Relaxed crystal structures

CaMnNi4 (F-43m), relaxed in r2SCAN:
{"group": "F-43m", "cell": {"a": 6.884}, "sites": [["Ca", "4a", 0, 0, 0], ["Mn", "4c", 0.25, 0.25, 0.25], ["Ni", "16e", 0.6242, 0.6242, 0.6242]]}

Ca2MnNi3 (R-3m), relaxed in r2SCAN:
{"group": "R-3m", "cell": {"a": 5.291, "c": 12.085}, "sites": [["Ca", "6c", 0, 0, 0.375], ["Mn", "3a", 0, 0, 0], ["Ni", "9d", 0.5, 0, 0.5]]}

Ca3Mn2Ni7 (R-3m), relaxed in r2SCAN:
{"group": "R-3m", "cell": {"a": 5.125, "c": 23.84}, "sites": [["Ca", "3a", 0, 0, 0], ["Ca", "6c", 0, 0, 0.1397], ["Ni", "3b", 0, 0, 0.5], ["Mn", "6c", 0, 0, 0.3326], ["Ni", "18h", 0.4977, 0.5023, 0.0826]]}

Ca3Mn2Ni7 (R3m), relaxed in r2SCAN:
{"group": "R3m", "cell": {"a": 5.127, "c": 23.897}, "sites": [["Ca", "3a", 0, 0, 0], ["Ca", "3a", 0, 0, 0.138], ["Ca", "3a", 0, 0, 0.8627], ["Mn", "3a", 0, 0, 0.4985], ["Mn", "3a", 0, 0, 0.334], ["Ni", "3a", 0, 0, 0.667], ["Ni", "9b", 0.5045, 0.4955, 0.0816], ["Ni", "9b", 0.5025, 0.4975, 0.9186]]}

Ca2MnNi6 (Imm2), relaxed in r2SCAN:
{"group": "Imm2", "cell": {"a": 4.92, "b": 14.789, "c": 6.953}, "sites": [["Ca", "2a", 0, 0, 0], ["Mn", "4d", 0, 0.3331, -0.0005], ["Ca", "4d", 0, 0.1689, 0.2515], ["Ca", "2b", 0, 0.5, 0.2451], ["Ni", "4d", 0, 0.0875, 0.6166], ["Ni", "4d", 0, 0.2501, 0.6253], ["Ni", "4d", 0, 0.4137, 0.6362], ["Ni", "8e", 0.2476, 0.3297, 0.3693], ["Ni", "4c", 0.2579, 0, 0.3833]]}
